Relaxed structures: Fm-3m Pt(100) on F-43m DyNiSb(100)

5 cells of Pt(100) on 2 of DyNiSb(100), with [031] along [001]; the film is strained by +1.1% and +1.1% in the plane and −1.9% along its normal. The learned potential PET-MAD placed the film on the substrate, for up to three pairs of terminations. DFT then relaxed up to 6 Å on each side of the interface, with the rest of the substrate held and the rest of the film rigid, and the same atoms of each slab alone.

The interface (14 Dy, 14 Ni, 30 Pt and 14 Sb atoms), relaxed in r2SCAN+rVV10:
72
Lattice="4.4503 4.4503 0 -4.4503 4.4503 0 0 0 46.08" pbc="T T F"
Ni -2.224 4.453 6.905
Sb -2.228 2.236 8.054
Dy 0.083 4.453 8.095
Dy 4.364 4.454 8.095
Sb -2.227 6.668 8.052
Ni 0 2.228 9.669
Ni 0 6.678 9.669
Dy -2.227 2.232 11.234
Sb 0.006 4.45 11.234
Sb 4.44 4.451 11.235
Dy -2.225 6.669 11.233
Ni -2.225 4.45 12.806
Ni 2.225 4.45 12.806
Dy 0 0 14.38
Sb -2.225 2.225 14.38
Sb 2.225 2.225 14.38
Dy 0 4.45 14.38
Ni 0 2.225 15.953
Ni 0 6.675 15.953
Sb 0 0 17.527
Dy -2.225 2.225 17.527
Dy 2.225 2.225 17.527
Sb 0 4.45 17.527
Ni -2.225 4.45 19.1
Ni 2.225 4.45 19.1
Dy 0 0 20.673
Sb -2.225 2.225 20.673
Sb 2.225 2.225 20.673
Dy 0 4.45 20.673
Ni 0 2.225 22.247
Ni 0 6.675 22.247
Dy -2.214 6.669 23.789
Dy 2.214 6.68 23.785
Sb 0 4.45 23.862
Sb 0 8.899 23.859
Ni 2.225 4.446 25.345
Ni -2.224 4.453 25.421
Sb -2.028 2.241 26.83
Sb 2.028 2.206 26.85
Dy 0.098 4.704 27.185
Dy -0.091 8.647 27.171
Ni -0.012 2.221 28.177
Pt -0.039 6.678 29.305
Pt 2.521 5.768 29.43
Pt 1.864 3.152 29.451
Pt -0.964 4.076 29.644
Pt -3.552 4.82 29.654
Pt -0.033 2.227 31.461
Pt -2.744 3.073 31.507
Pt 3.502 4.011 31.468
Pt 0.884 4.898 31.462
Pt -1.77 5.827 31.507
Pt 1.757 3.118 33.408
Pt -0.915 3.996 33.399
Pt -3.598 4.907 33.4
Pt 2.63 5.787 33.41
Pt -0.033 6.676 33.426
Pt -0.031 2.226 35.318
Pt -2.702 3.116 35.318
Pt 3.529 4.006 35.318
Pt 0.859 4.896 35.318
Pt -1.811 5.787 35.318
Pt 1.75 3.117 37.242
Pt -0.92 4.007 37.242
Pt -3.59 4.897 37.242
Pt 2.64 5.787 37.242
Pt -0.03 6.677 37.242
Pt -0.029 2.228 39.119
Pt -2.699 3.118 39.119
Pt 3.531 4.008 39.119
Pt 0.861 4.899 39.119
Pt -1.809 5.789 39.119

The slab of F-43m DyNiSb(100) alone (14 Dy, 14 Ni and 14 Sb atoms), relaxed in r2SCAN+rVV10:
42
Lattice="4.4503 4.4503 0 -4.4503 4.4503 0 0 0 34.56" pbc="T T F"
Ni -2.224 4.453 6.656
Sb -2.228 2.236 7.805
Dy 0.083 4.453 7.846
Dy 4.364 4.454 7.846
Sb -2.227 6.668 7.803
Ni 0 2.228 9.421
Ni 0 6.678 9.42
Dy -2.227 2.232 10.985
Sb 0.006 4.45 10.985
Sb 4.44 4.451 10.986
Dy -2.225 6.669 10.984
Ni -2.225 4.45 12.557
Ni 2.225 4.45 12.557
Dy 0 0 14.131
Sb -2.225 2.225 14.131
Sb 2.225 2.225 14.131
Dy 0 4.45 14.131
Ni 0 2.225 15.704
Ni 0 6.675 15.704
Sb 0 0 17.278
Dy -2.225 2.225 17.278
Dy 2.225 2.225 17.278
Sb 0 4.45 17.278
Ni -2.225 4.45 18.851
Ni 2.225 4.45 18.851
Dy 0 0 20.424
Sb -2.225 2.225 20.424
Sb 2.225 2.225 20.424
Dy 0 4.45 20.424
Ni 0 2.225 21.998
Ni 0 6.675 21.998
Dy -2.215 2.224 23.569
Dy 2.214 2.225 23.569
Sb -0.001 4.459 23.568
Sb 0 8.89 23.568
Ni -2.225 4.449 25.108
Ni 2.224 4.449 25.108
Dy -0.001 4.534 26.687
Sb -2.225 6.674 26.739
Sb 2.223 6.674 26.738
Dy -0.001 8.815 26.686
Ni -0.001 2.223 27.826

The strained slab of Fm-3m Pt(100) alone (30 Pt atoms), relaxed in r2SCAN+rVV10:
30
Lattice="4.4503 4.4503 0 -4.4503 4.4503 0 0 0 23.04" pbc="T T F"
Pt 1.757 3.119 6.76
Pt -0.916 4.009 6.76
Pt -3.584 4.899 6.758
Pt 2.645 5.788 6.759
Pt -0.024 6.679 6.76
Pt -0.028 2.226 8.633
Pt -2.699 3.115 8.635
Pt 3.533 4.006 8.634
Pt 0.862 4.895 8.634
Pt -1.807 5.785 8.635
Pt 1.749 3.114 10.558
Pt -0.921 4.003 10.558
Pt -3.592 4.895 10.559
Pt 2.639 5.783 10.558
Pt -0.032 6.673 10.558
Pt -0.031 2.223 12.481
Pt -2.701 3.113 12.481
Pt 3.529 4.003 12.481
Pt 0.859 4.893 12.481
Pt -1.811 5.783 12.481
Pt 1.751 3.113 14.405
Pt -0.919 4.003 14.405
Pt -3.59 4.893 14.405
Pt 2.641 5.783 14.405
Pt -0.03 6.674 14.405
Pt -0.029 2.225 16.282
Pt -2.699 3.115 16.282
Pt 3.532 4.005 16.282
Pt 0.862 4.895 16.282
Pt -1.809 5.785 16.282
